Relaxed point defects in Ga10P9Sb (Cm)

Each is one defect in a periodic cell, named by the atoms that it adds and removes. Nearby atoms may have rearranged, and its site needn't be the most stable one. Unless it was free, the lattice is the bulk crystal's, which may come from another functional.

One interstitial Sb atom (Ga50P45Sb6, charge +1), relaxed in r2SCAN+rVV10:
101
Lattice="7.2249 -9.69 0.0017 7.2249 9.69 0.0017 -0.5647 0 14.8683" pbc="T T T"
Ga 3.326 -1.931 0.512
Ga 10.586 0.018 0.531
Ga 3.365 1.909 0.535
Ga 10.554 3.872 0.513
Ga 10.583 -3.871 0.561
Ga 6.681 -7.781 0.999
Ga 6.676 -3.877 1.016
Ga 6.706 -0.014 0.955
Ga 6.708 3.867 0.997
Ga 6.71 7.755 0.992
P 5.503 1.899 1.545
P 5.451 -5.833 1.559
P 5.448 -1.932 1.558
P 12.701 -0.001 1.589
P 5.49 5.816 1.584
P 8.807 0.029 2.044
P 8.795 -3.866 2.097
P 1.585 -1.93 2.091
P 1.574 1.906 2.05
P 8.811 3.87 2.092
Ga 9.023 -5.845 3.347
Ga 9.049 -1.893 3.354
Ga 1.77 0.008 3.411
Ga 9.004 1.929 3.408
Ga 9.008 5.814 3.399
Ga 5.076 -5.872 3.872
Ga 5.059 -1.898 3.868
Ga 12.4 0.032 3.904
Ga 5.205 1.852 3.855
Ga 5.144 5.819 3.913
P 3.976 3.771 4.311
P 11.163 -1.873 4.434
P 3.904 -3.89 4.491
P 3.86 0.008 4.519
P 11.088 1.912 4.531
P 7.209 -1.745 4.841
P 7.215 -5.912 4.87
P 0.054 -0.004 5.013
P 7.28 1.957 5.003
P 7.275 5.822 4.987
Ga 7.443 -3.797 5.795
Ga 7.516 -7.755 6.34
P 9.721 -3.842 6.314
Ga 7.507 0.047 6.345
Ga 7.531 3.908 6.316
Ga 7.536 7.731 6.323
Ga 3.578 3.693 6.579
Ga 3.457 -3.926 6.794
Ga 10.7 -1.803 6.758
Ga 3.437 -0.054 6.843
Ga 10.653 1.93 6.853
P 2.332 -1.996 7.546
P 2.318 1.906 7.524
P 9.496 0.011 7.561
P 9.536 3.872 7.553
Sb 5.663 -7.691 8.117
Sb 5.782 -3.79 8.093
Sb 5.663 0.019 8.109
Sb 5.647 3.933 8.071
Sb 5.653 7.782 8.081
Sb 8.473 -4.925 8.172
Ga 13.17 0.034 9.695
Ga 5.934 1.984 9.683
Ga 5.882 5.857 9.708
Ga 5.904 -5.786 9.808
Ga 5.972 -1.875 9.765
Ga 2.05 -1.97 9.938
Ga 9.25 3.884 9.946
Ga 9.29 0.007 9.961
Ga 2.052 1.926 9.985
Ga 9.216 -3.869 10.382
P 0.873 -0.025 10.61
P 8.083 1.942 10.615
P 8.051 5.81 10.614
P 8.077 -1.874 10.744
P 8.021 -5.916 10.885
P 4.059 -5.793 11.198
P 4.11 -1.954 11.159
P 11.349 0.003 11.161
P 4.126 1.949 11.162
P 4.145 5.814 11.263
Ga 4.3 -3.866 12.525
Ga 11.551 -1.908 12.535
Ga 4.313 -0.003 12.475
Ga 11.526 1.938 12.494
Ga 4.314 3.851 12.543
Ga 0.498 -0.004 12.945
Ga 7.714 1.934 12.949
Ga 7.706 -1.917 13.047
Ga 7.699 5.809 12.95
Ga 7.656 -5.869 13.164
P 6.452 0.009 13.51
P 6.471 3.865 13.53
P 6.478 7.758 13.526
P 6.422 -7.808 13.56
P 6.448 -3.871 13.557
P 2.549 -3.871 14.082
P 9.81 -1.933 14.113
P 2.578 -0.001 14.057
P 9.794 1.934 14.068
P 2.578 3.869 14.135

One interstitial Sb atom (Ga50P45Sb6, charge +3), relaxed in r2SCAN+rVV10:
101
Lattice="7.2249 -9.69 0.0017 7.2249 9.69 0.0017 -0.5647 0 14.8683" pbc="T T T"
Ga 10.595 -3.866 0.518
Ga 3.369 -1.939 0.522
Ga 10.594 -0.009 0.52
Ga 3.369 1.935 0.497
Ga 10.592 3.88 0.499
Ga 6.715 -7.758 0.954
Ga 6.707 -3.878 0.977
Ga 6.707 0.002 0.979
Ga 6.714 3.884 0.952
Ga 6.718 7.753 0.961
P 5.486 -5.821 1.549
P 5.487 1.946 1.549
P 5.496 -1.938 1.587
P 12.717 -0.002 1.572
P 5.492 5.818 1.569
P 1.605 1.919 2.032
P 8.828 3.893 2.033
P 8.813 -3.867 2.065
P 1.597 -1.939 2.057
P 8.812 -0.01 2.067
Ga 9.055 -5.832 3.311
Ga 9.055 1.956 3.312
Ga 9.059 -1.939 3.389
Ga 1.804 -0.004 3.363
Ga 9.026 5.815 3.365
Ga 5.113 -5.84 3.866
Ga 5.13 -1.939 3.92
Ga 12.39 0.002 3.903
Ga 5.114 1.962 3.867
Ga 5.164 5.811 3.901
P 3.908 -3.888 4.481
P 11.154 -1.939 4.474
P 3.91 0.01 4.484
P 11.114 1.926 4.476
P 3.887 3.887 4.474
P 7.278 -5.98 4.849
P 7.278 2.102 4.849
P 7.294 -1.939 5.022
P 0.07 -0.028 4.953
P 7.293 5.838 4.958
Ga 7.551 -4.148 6.156
Ga 7.553 0.267 6.152
Ga 7.535 -7.826 6.29
Ga 7.534 3.945 6.292
Ga 7.539 7.75 6.279
Ga 3.392 -3.854 6.759
Ga 10.757 -1.937 6.768
Ga 3.397 -0.02 6.763
Ga 10.694 2.035 6.775
Ga 3.468 3.781 6.774
P 9.578 -3.914 7.492
P 2.308 -1.936 7.518
P 9.577 0.039 7.49
P 2.3 1.911 7.519
P 9.524 3.904 7.521
Sb 7.672 -1.938 7.897
Sb 5.682 -7.731 8.049
Sb 5.629 -3.991 8.072
Sb 5.636 0.117 8.073
Sb 5.681 3.863 8.051
Sb 5.715 7.751 8.075
Ga 13.183 0.018 9.671
Ga 5.961 5.8 9.673
Ga 6 -5.878 9.767
Ga 5.734 -1.94 9.847
Ga 6 2.007 9.766
Ga 1.998 -1.934 9.902
Ga 2.088 1.913 9.913
Ga 9.311 3.906 9.914
Ga 9.349 -3.947 9.96
Ga 9.347 0.072 9.96
P 8.143 -5.848 10.635
P 8.106 -1.939 10.585
P 0.872 0.013 10.597
P 8.143 1.976 10.634
P 8.1 5.809 10.601
P 4.133 -5.814 11.143
P 11.383 0.007 11.147
P 4.134 1.939 11.144
P 4.16 5.808 11.147
P 3.979 -1.937 11.252
Ga 4.318 -3.912 12.509
Ga 11.568 -1.937 12.465
Ga 4.318 0.038 12.51
Ga 11.557 1.939 12.487
Ga 4.333 3.877 12.487
Ga 0.511 -0.002 12.935
Ga 7.736 5.82 12.938
Ga 7.751 -5.822 12.97
Ga 7.7 -1.936 13.017
Ga 7.754 1.947 12.97
P 6.487 -7.754 13.488
P 6.474 -3.889 13.498
P 6.474 0.017 13.499
P 6.49 3.879 13.487
P 6.484 7.754 13.49
P 9.824 -1.937 14.045
P 2.587 -3.876 14.071
P 2.586 -0.001 14.072
P 9.829 1.931 14.076
P 2.602 3.882 14.074

One interstitial Sb atom (Ga50P45Sb6, charge -1), loosely relaxed in r2SCAN+rVV10:
101
Lattice="7.2249 -9.69 0.0017 7.2249 9.69 0.0017 -0.5647 0 14.8683" pbc="T T T"
Ga 10.573 -3.86 0.45
Ga 3.338 -1.907 0.523
Ga 10.653 0.061 0.533
Ga 3.418 1.911 0.53
Ga 10.598 3.895 0.552
Ga 6.732 -7.682 0.958
Ga 6.753 0.01 0.972
Ga 6.708 3.883 0.963
Ga 6.71 7.775 0.953
Ga 6.578 -3.884 1.125
P 5.475 5.831 1.548
P 5.461 -1.889 1.59
P 12.756 0.045 1.593
P 5.519 1.93 1.601
P 5.412 -5.867 1.778
P 8.794 -3.864 2.003
P 1.579 -1.911 2.085
P 8.855 0.015 2.062
P 1.619 1.954 2.055
P 8.798 3.869 2.092
Ga 9.018 -5.788 3.359
Ga 9.032 -1.942 3.356
Ga 1.783 0.022 3.401
Ga 9.007 1.939 3.417
Ga 9.027 5.82 3.389
Ga 5.153 -1.937 3.918
Ga 12.375 0.011 3.924
Ga 5.144 1.936 3.93
Ga 5.156 5.82 3.892
Ga 5.109 -5.856 4.06
P 3.895 -3.867 4.534
P 11.13 -1.94 4.477
P 3.906 -0.014 4.48
P 3.9 3.89 4.473
P 11.096 1.911 4.556
P 7.302 -5.807 4.983
P 7.299 -1.936 4.956
P 0.048 0.012 4.987
P 7.264 1.93 4.995
P 7.281 5.82 4.966
Ga 7.543 -7.745 6.304
Ga 7.543 -3.866 6.293
Ga 7.53 -0.01 6.308
Ga 7.523 3.883 6.286
Ga 7.529 7.754 6.293
Ga 10.68 -1.934 6.794
Ga 3.49 -0.055 6.777
Ga 10.691 1.941 6.844
Ga 3.452 3.875 6.788
Ga 3.446 -3.872 6.85
P 2.375 1.878 7.397
P 9.556 -3.872 7.483
P 2.304 -1.943 7.511
P 9.561 0.018 7.464
P 9.523 3.876 7.495
Sb 5.706 -7.671 8.09
Sb 5.713 -3.86 8.084
Sb 5.694 -0.071 8.092
Sb 5.68 3.881 8.063
Sb 5.682 7.778 8.062
Ga 13.233 0.045 9.643
Ga 6.002 1.913 9.629
Ga 2.195 1.806 9.744
Ga 5.971 5.832 9.66
Ga 6.034 -5.734 9.771
Ga 6.034 -1.99 9.782
Ga 9.405 0.094 9.822
Ga 9.355 -3.878 9.885
Ga 2.077 -1.937 9.91
Ga 9.267 3.877 9.871
P 8.305 -5.981 10.391
P 8.273 -1.811 10.501
P 0.92 -0.01 10.575
P 8.13 1.946 10.581
P 8.107 5.82 10.611
P 4.071 -5.785 11.081
P 11.414 0.074 11.101
P 4.181 1.909 11.078
P 4.165 5.832 11.141
P 4.121 -1.947 11.161
Sb 6.9 -3.846 12.295
Ga 11.578 -1.867 12.418
Ga 4.366 0.005 12.448
Ga 4.377 3.844 12.412
Ga 3.944 -3.889 12.522
Ga 11.621 2.021 12.457
Ga 8.081 -6.063 12.733
Ga 7.95 -1.639 12.88
Ga 0.547 0.011 12.915
Ga 7.796 1.999 12.922
Ga 7.585 5.849 12.935
P 6.564 -7.733 13.47
P 6.516 0.096 13.5
P 6.473 3.872 13.484
P 6.455 7.812 13.476
P 5.461 -4.821 14.012
P 2.632 0.007 14.044
P 9.923 -1.858 14.069
P 9.877 1.979 14.057
P 2.729 3.831 14.063
P 9.549 5.842 14.156

One interstitial Sb atom (Ga50P45Sb6, charge -3), loosely relaxed in r2SCAN+rVV10:
101
Lattice="7.2249 -9.69 0.0017 7.2249 9.69 0.0017 -0.5647 0 14.8683" pbc="T T T"
Ga 10.55 -3.871 0.482
Ga 3.334 -1.92 0.512
Ga 10.558 -0.005 0.507
Ga 3.328 1.95 0.493
Ga 10.555 3.877 0.512
Ga 6.682 7.761 0.941
Ga 6.641 -7.793 1.039
Ga 6.659 0.03 1.006
Ga 6.685 3.881 0.968
Ga 6.619 -3.86 1.058
P 5.427 -5.83 1.622
P 5.429 -1.9 1.627
P 12.655 -0.027 1.615
P 5.451 1.952 1.583
P 5.461 5.831 1.552
P 8.783 -3.859 2.063
P 1.554 -1.928 2.054
P 8.781 0 2.066
P 1.557 1.94 2.064
P 8.782 3.878 2.066
Ga 8.976 -5.805 3.362
Ga 8.993 -1.934 3.397
Ga 1.767 0.007 3.382
Ga 8.989 1.938 3.383
Ga 8.976 5.825 3.375
Ga 5.086 -5.808 3.936
Ga 5.102 -1.921 3.946
Ga 12.343 -0.003 3.928
Ga 5.132 1.924 3.899
Ga 5.135 5.837 3.885
P 3.905 3.875 4.352
P 3.843 -3.862 4.482
P 11.104 -1.922 4.486
P 3.858 0.009 4.505
P 11.08 1.934 4.498
P 7.233 -5.79 4.952
P 7.248 -1.932 4.975
P 0.029 0.01 4.961
P 7.256 1.939 4.973
P 7.25 5.821 4.974
Ga 7.466 -7.726 6.281
Ga 7.493 -3.872 6.313
Ga 7.483 0.001 6.308
Ga 7.505 3.88 6.317
Ga 7.495 7.766 6.305
Ga 3.449 3.855 6.613
Ga 3.436 -3.839 6.796
Ga 10.68 -1.909 6.793
Ga 3.36 0.013 6.808
Ga 10.636 1.923 6.806
P 9.599 -3.881 7.3
P 2.281 1.981 7.399
P 2.27 -1.942 7.518
P 9.496 0 7.503
P 9.531 3.889 7.501
Sb 5.605 0.038 8.038
Sb 5.622 3.904 8.043
Sb 5.63 -7.713 8.058
Sb 5.647 -3.848 8.097
Sb 5.669 7.819 8.089
Ga 9.95 -4.69 9.498
Ga 6.079 5.843 9.642
Ga 5.933 -1.852 9.707
Ga 13.318 0.073 9.721
Ga 5.984 1.963 9.657
Ga 2.349 2.605 9.723
Ga 6.006 -5.796 9.765
Ga 9.365 0.108 9.905
Ga 9.337 3.888 9.915
Ga 2.056 -1.97 9.951
P 0.994 -0.025 10.59
P 8.128 1.998 10.589
P 8.167 5.774 10.611
Sb 7.904 -4.074 10.835
P 7.965 -1.535 10.754
P 7.599 -7.067 10.948
P 11.412 0.048 11.114
P 4.176 1.954 11.123
P 4.281 5.822 11.081
P 4.125 -5.802 11.16
P 4.123 -1.943 11.155
Ga 11.53 -1.923 12.402
Ga 4.38 3.897 12.435
Ga 4.354 -3.865 12.493
Ga 4.288 0.016 12.455
Ga 11.594 1.95 12.494
Ga 0.473 -0.007 12.879
Ga 7.731 1.945 12.928
Ga 7.725 5.823 12.931
Ga 7.724 -5.821 12.973
Ga 7.637 -1.851 13.054
P 6.499 3.882 13.514
P 6.447 7.75 13.486
P 6.432 -7.798 13.635
P 6.426 -3.857 13.645
P 6.405 0.077 13.57
P 9.801 -1.926 14.028
P 2.61 3.882 14.026
P 2.58 -3.864 14.069
P 2.559 0.006 14.054
P 9.811 1.935 14.056

One interstitial Sb atom (Ga50P45Sb6, charge +2, atomic moments summing to 0.5 μB), relaxed in r2SCAN+rVV10:
101
Lattice="7.2249 -9.69 0.0017 7.2249 9.69 0.0017 -0.5647 0 14.8683" pbc="T T T"
Ga 10.615 -3.887 0.522
Ga 3.361 -1.939 0.5
Ga 10.615 0.009 0.523
Ga 3.37 1.933 0.498
Ga 10.595 3.878 0.499
Ga 6.719 -7.754 0.958
Ga 6.705 -3.888 0.974
Ga 6.705 0.007 0.97
Ga 6.72 3.876 0.958
Ga 6.716 7.751 0.967
P 5.485 -1.94 1.548
P 5.483 -5.823 1.561
P 12.727 0.005 1.58
P 5.484 1.944 1.561
P 5.502 5.807 1.578
P 8.822 -3.89 2.044
P 8.821 0.01 2.042
P 1.606 1.923 2.036
P 8.832 3.887 2.036
P 1.6 -1.939 2.054
Ga 9.043 -5.833 3.33
Ga 9.052 -1.939 3.322
Ga 9.046 1.954 3.327
Ga 1.802 -0.003 3.365
Ga 9.025 5.814 3.367
Ga 5.116 -5.84 3.88
Ga 5.126 -1.939 3.866
Ga 12.386 0 3.909
Ga 5.115 1.963 3.882
Ga 5.161 5.811 3.907
P 3.906 -3.882 4.479
P 11.138 -1.94 4.459
P 3.907 0.005 4.48
P 11.111 1.926 4.485
P 3.884 3.887 4.485
P 7.275 -5.954 4.874
P 7.288 -1.936 4.885
P 7.276 2.081 4.871
P 0.068 -0.022 4.959
P 7.292 5.836 4.963
Ga 7.533 -4.043 6.108
Ga 7.536 0.171 6.1
Ga 7.536 -7.811 6.294
Ga 7.536 3.936 6.297
Ga 7.537 7.752 6.284
Ga 3.406 -3.85 6.768
Ga 10.739 -1.936 6.763
Ga 3.406 -0.024 6.768
Ga 10.687 2.019 6.787
Ga 3.459 3.801 6.789
P 9.558 -3.905 7.486
P 2.304 -1.936 7.519
P 9.563 0.036 7.487
P 2.306 1.911 7.518
P 9.53 3.905 7.52
Sb 7.689 -1.924 7.928
Sb 5.679 -7.731 8.052
Sb 5.642 -3.961 8.072
Sb 5.645 0.092 8.071
Sb 5.68 3.868 8.055
Sb 5.703 7.756 8.068
Ga 6 -5.86 9.745
Ga 13.173 0.017 9.671
Ga 6.001 1.993 9.745
Ga 5.949 5.808 9.671
Ga 2 -1.935 9.904
Ga 5.814 -1.933 9.897
Ga 2.085 1.915 9.912
Ga 9.309 3.904 9.914
Ga 9.314 -3.906 9.976
Ga 9.314 0.034 9.976
P 8.141 -5.842 10.631
P 0.865 0.011 10.595
P 8.14 1.97 10.63
P 8.092 5.809 10.599
P 8.092 -1.935 10.724
P 4.139 -5.81 11.135
P 11.374 0 11.15
P 4.139 1.932 11.136
P 4.149 5.812 11.149
P 3.99 -1.941 11.233
Ga 4.327 -3.905 12.504
Ga 11.562 -1.939 12.482
Ga 4.326 0.025 12.503
Ga 11.56 1.942 12.474
Ga 4.336 3.871 12.474
Ga 0.507 -0.001 12.932
Ga 7.734 5.813 12.935
Ga 7.749 -5.817 12.967
Ga 7.751 1.939 12.967
Ga 7.747 -1.941 13.074
P 6.485 -7.752 13.49
P 6.478 -3.888 13.513
P 6.478 0.011 13.507
P 6.487 3.873 13.489
P 6.486 7.751 13.495
P 2.586 -3.881 14.062
P 9.856 -1.939 14.101
P 2.584 0.004 14.061
P 9.836 1.935 14.066
P 2.609 3.875 14.064

One interstitial Sb atom (Ga50P45Sb6, charge -2, atomic moments summing to 0.5 μB), loosely relaxed in r2SCAN+rVV10:
101
Lattice="7.2249 -9.69 0.0017 7.2249 9.69 0.0017 -0.5647 0 14.8683" pbc="T T T"
Ga 10.563 -3.875 0.482
Ga 3.35 -1.926 0.511
Ga 10.572 -0.001 0.511
Ga 3.335 1.951 0.491
Ga 10.571 3.885 0.51
Ga 6.66 -3.862 1.02
Ga 6.67 0.028 1.015
Ga 6.696 3.881 0.976
Ga 6.687 7.752 0.954
Ga 6.648 -7.797 1.06
P 5.448 -5.818 1.611
P 5.449 -1.915 1.618
P 12.662 -0.032 1.629
P 5.454 1.953 1.585
P 5.464 5.821 1.565
P 8.801 -3.857 2.056
P 1.57 -1.929 2.051
P 8.797 0 2.064
P 1.57 1.941 2.062
P 8.799 3.885 2.066
Ga 9.003 -5.801 3.355
Ga 9.007 -1.932 3.394
Ga 1.782 0.005 3.375
Ga 9.001 1.94 3.374
Ga 8.998 5.828 3.381
Ga 5.105 -5.807 3.927
Ga 5.124 -1.933 3.944
Ga 12.354 -0.004 3.943
Ga 5.143 1.925 3.903
Ga 5.145 5.837 3.9
P 3.917 3.873 4.371
P 3.865 -3.868 4.501
P 11.111 -1.921 4.491
P 3.874 -0.001 4.494
P 11.088 1.939 4.493
P 7.255 -5.79 4.937
P 7.267 -1.939 4.98
P 0.048 0.005 4.964
P 7.273 1.946 4.97
P 7.27 5.826 4.974
Ga 7.498 -7.72 6.255
Ga 7.524 -3.884 6.302
Ga 7.489 0.004 6.297
Ga 7.507 3.886 6.314
Ga 7.503 7.76 6.315
Ga 3.464 3.856 6.638
Ga 3.446 -3.861 6.82
Ga 10.683 -1.913 6.796
Ga 3.368 0.007 6.798
Ga 10.62 1.925 6.797
P 9.607 -3.885 7.323
P 2.289 1.974 7.405
P 2.286 -1.95 7.521
P 9.496 -0.001 7.497
P 9.527 3.885 7.514
Sb 5.635 -7.788 8.008
Sb 5.608 0.071 8.03
Sb 5.691 -3.823 8.115
Sb 5.632 3.908 8.059
Sb 5.665 7.81 8.096
Ga 9.927 -4.729 9.528
Ga 5.833 -5.873 9.683
Ga 5.907 -1.79 9.713
Ga 13.312 0.05 9.721
Ga 5.959 1.975 9.678
Ga 2.296 2.536 9.749
Ga 6.041 5.849 9.664
Ga 2.041 -1.952 9.948
Ga 9.358 0.131 9.895
Ga 9.281 3.898 9.926
P 1.003 0.003 10.573
P 8.105 2.003 10.597
P 8.142 5.797 10.612
Sb 7.777 -4.071 10.73
P 7.973 -1.521 10.727
P 7.506 -6.918 10.922
P 11.405 0.05 11.107
P 4.149 1.943 11.141
P 4.243 5.829 11.106
P 4.063 -5.807 11.175
P 4.101 -1.932 11.153
Ga 11.541 -1.91 12.418
Ga 4.383 3.892 12.435
Ga 4.361 -3.858 12.472
Ga 4.296 0.012 12.472
Ga 11.581 1.941 12.496
Ga 0.489 -0.021 12.87
Ga 7.728 1.951 12.936
Ga 7.73 5.825 12.934
Ga 7.65 -5.88 13.048
Ga 7.665 -1.815 13.031
P 6.499 3.887 13.521
P 6.46 7.751 13.499
P 6.462 -3.843 13.588
P 6.414 0.078 13.58
P 6.425 -7.835 13.652
P 9.808 -1.923 14.037
P 2.593 3.881 14.014
P 2.595 -3.862 14.058
P 2.561 0.005 14.059
P 9.81 1.939 14.064

One interstitial Ga atom (Ga51P45Sb5, charge +3), loosely relaxed in r2SCAN+rVV10:
101
Lattice="7.2249 -9.69 0.0017 7.2249 9.69 0.0017 -0.5647 0 14.8683" pbc="T T T"
Ga 10.592 -3.884 0.512
Ga 3.366 -1.942 0.53
Ga 10.592 -0.009 0.512
Ga 3.367 1.932 0.511
Ga 10.59 3.87 0.529
Ga 6.703 -7.759 0.988
Ga 6.698 -3.882 0.98
Ga 6.703 -0.005 0.988
Ga 6.703 3.872 0.979
Ga 6.703 7.747 0.98
P 5.48 -5.821 1.58
P 5.481 -1.942 1.582
P 12.703 -0.009 1.582
P 5.48 1.936 1.579
P 5.478 5.809 1.573
P 8.816 -3.884 2.052
P 1.587 -1.946 2.062
P 8.818 -0.01 2.058
P 1.593 1.931 2.057
P 8.812 3.869 2.064
Ga 9.009 -5.819 3.358
Ga 9.009 -1.95 3.359
Ga 1.79 -0.007 3.367
Ga 9.016 1.929 3.368
Ga 9.028 5.807 3.369
Ga 5.113 -5.832 3.903
Ga 5.112 -1.937 3.904
Ga 12.362 0.007 3.913
Ga 5.136 1.911 3.909
Ga 5.14 5.807 3.899
P 3.886 -3.885 4.517
P 11.119 -1.949 4.477
P 3.876 -0.005 4.498
P 11.102 1.926 4.5
P 3.896 3.87 4.473
P 7.265 -5.861 4.943
P 7.264 -1.912 4.944
P 0.047 -0.002 4.959
P 7.272 1.92 4.959
P 7.268 5.803 4.95
Ga 7.279 -3.887 6.167
Ga 7.543 3.874 6.227
Ga 7.543 7.733 6.226
Ga 7.513 -7.774 6.295
Ga 7.513 0.002 6.294
Ga 10.549 -1.873 6.729
Ga 3.32 3.803 6.724
Ga 3.389 -3.883 6.824
Ga 3.42 -0.022 6.798
Ga 10.644 1.946 6.8
P 9.353 -3.881 7.452
P 2.27 -1.936 7.519
P 9.503 0.027 7.549
P 2.281 1.899 7.544
P 9.496 3.86 7.522
Sb 5.663 -7.766 8.055
Sb 5.621 -3.885 8.107
Sb 5.663 -0.005 8.056
Sb 5.71 3.788 8.082
Sb 5.713 7.818 8.081
Ga 4.132 5.804 8.608
Ga 5.956 -5.847 9.682
Ga 5.957 -1.924 9.683
Ga 13.166 0.06 9.759
Ga 5.946 1.857 9.757
Ga 6.296 5.797 9.786
Ga 2.121 -1.893 9.913
Ga 9.297 0.019 9.938
Ga 2.069 1.906 9.932
Ga 9.349 3.822 9.917
Ga 9.041 -3.88 9.991
P 8.087 -5.879 10.647
P 8.085 -1.883 10.649
P 0.876 -0.012 10.63
P 8.106 1.94 10.632
P 8.33 5.81 10.713
P 4.156 -5.839 11.148
P 4.153 -1.929 11.145
P 4.193 5.803 11.097
P 11.336 0.02 11.162
P 4.112 1.9 11.154
Ga 4.326 -3.883 12.466
Ga 11.557 -1.908 12.47
Ga 4.332 -0.023 12.506
Ga 11.56 1.944 12.509
Ga 4.331 3.825 12.467
Ga 7.72 -5.823 12.991
Ga 7.719 -1.941 12.993
Ga 0.52 -0.006 12.971
Ga 7.745 1.934 12.972
Ga 7.751 5.81 13.021
P 6.48 -7.768 13.52
P 6.469 -3.883 13.506
P 6.478 0.005 13.519
P 6.478 3.873 13.497
P 6.477 7.744 13.499
P 2.617 -3.88 14.087
P 9.825 -1.954 14.056
P 2.598 -0.014 14.078
P 9.824 1.937 14.08
P 2.601 3.876 14.054

One interstitial Ga atom (Ga51P45Sb5, charge +1), relaxed in r2SCAN+rVV10:
101
Lattice="7.2249 -9.69 0.0017 7.2249 9.69 0.0017 -0.5647 0 14.8683" pbc="T T T"
Ga 10.593 -3.871 0.515
Ga 3.369 -1.938 0.514
Ga 10.593 -0.005 0.516
Ga 3.367 1.938 0.503
Ga 10.59 3.876 0.504
Ga 6.715 -7.753 0.957
Ga 6.711 -3.878 0.965
Ga 6.711 0.002 0.966
Ga 6.716 3.879 0.956
Ga 6.716 7.753 0.963
P 5.484 -5.816 1.56
P 5.492 -1.938 1.578
P 12.716 0.002 1.572
P 5.487 1.942 1.56
P 5.491 5.815 1.571
P 1.601 1.931 2.045
P 8.826 3.883 2.047
P 8.816 -3.872 2.061
P 1.598 -1.939 2.058
P 8.816 -0.004 2.062
Ga 9.038 -5.823 3.348
Ga 9.039 1.948 3.348
Ga 9.027 -1.938 3.388
Ga 1.802 -0.001 3.373
Ga 9.026 5.814 3.376
Ga 5.131 -5.826 3.89
Ga 5.147 -1.939 3.919
Ga 12.382 0.002 3.909
Ga 5.13 1.95 3.891
Ga 5.156 5.812 3.907
P 3.902 -3.881 4.495
P 11.136 -1.937 4.476
P 3.903 0.004 4.495
P 11.119 1.936 4.482
P 3.893 3.88 4.482
P 7.28 -5.902 4.905
P 7.28 2.026 4.903
P 7.289 -1.938 4.999
P 0.065 -0.015 4.962
P 7.289 5.827 4.965
Ga 7.519 -4.014 6.217
Ga 7.517 0.137 6.216
Ga 7.532 -7.788 6.29
Ga 7.532 3.911 6.29
Ga 7.537 7.751 6.29
Ga 3.421 -3.872 6.799
Ga 10.717 -1.937 6.782
Ga 3.421 -0.003 6.798
Ga 10.679 1.984 6.793
Ga 3.453 3.831 6.795
P 9.55 -3.895 7.493
P 2.309 -1.937 7.514
P 9.548 0.021 7.489
P 2.298 1.927 7.512
P 9.524 3.887 7.514
Ga 7.826 -1.935 7.968
Sb 5.681 -7.735 8.053
Sb 5.658 -3.915 8.075
Sb 5.658 0.041 8.074
Sb 5.682 3.866 8.054
Sb 5.696 7.755 8.07
Ga 5.977 -5.834 9.707
Ga 13.184 0.015 9.666
Ga 5.978 1.962 9.705
Ga 5.961 5.805 9.665
Ga 5.818 -1.938 9.764
Ga 9.32 -3.914 9.938
Ga 2.028 -1.936 9.905
Ga 9.319 0.039 9.937
Ga 2.078 1.926 9.906
Ga 9.303 3.891 9.908
P 8.123 -5.833 10.615
P 8.094 -1.938 10.592
P 0.877 0.008 10.596
P 8.124 1.96 10.613
P 8.104 5.811 10.598
P 4.134 -5.814 11.134
P 11.373 0.002 11.137
P 4.135 1.937 11.133
P 4.15 5.81 11.136
P 4.037 -1.94 11.204
Ga 4.321 -3.897 12.488
Ga 11.562 -1.938 12.462
Ga 4.322 0.018 12.486
Ga 11.555 1.939 12.47
Ga 4.332 3.874 12.469
Ga 7.745 -5.817 12.947
Ga 0.514 0 12.93
Ga 7.746 1.941 12.945
Ga 7.739 5.816 12.932
Ga 7.727 -1.939 12.963
P 6.484 -7.753 13.488
P 6.479 -3.882 13.493
P 6.479 0.007 13.492
P 6.487 3.877 13.488
P 6.485 7.753 13.49
P 2.591 -3.878 14.066
P 9.828 -1.938 14.054
P 2.592 0.003 14.066
P 9.826 1.933 14.065
P 2.601 3.88 14.063
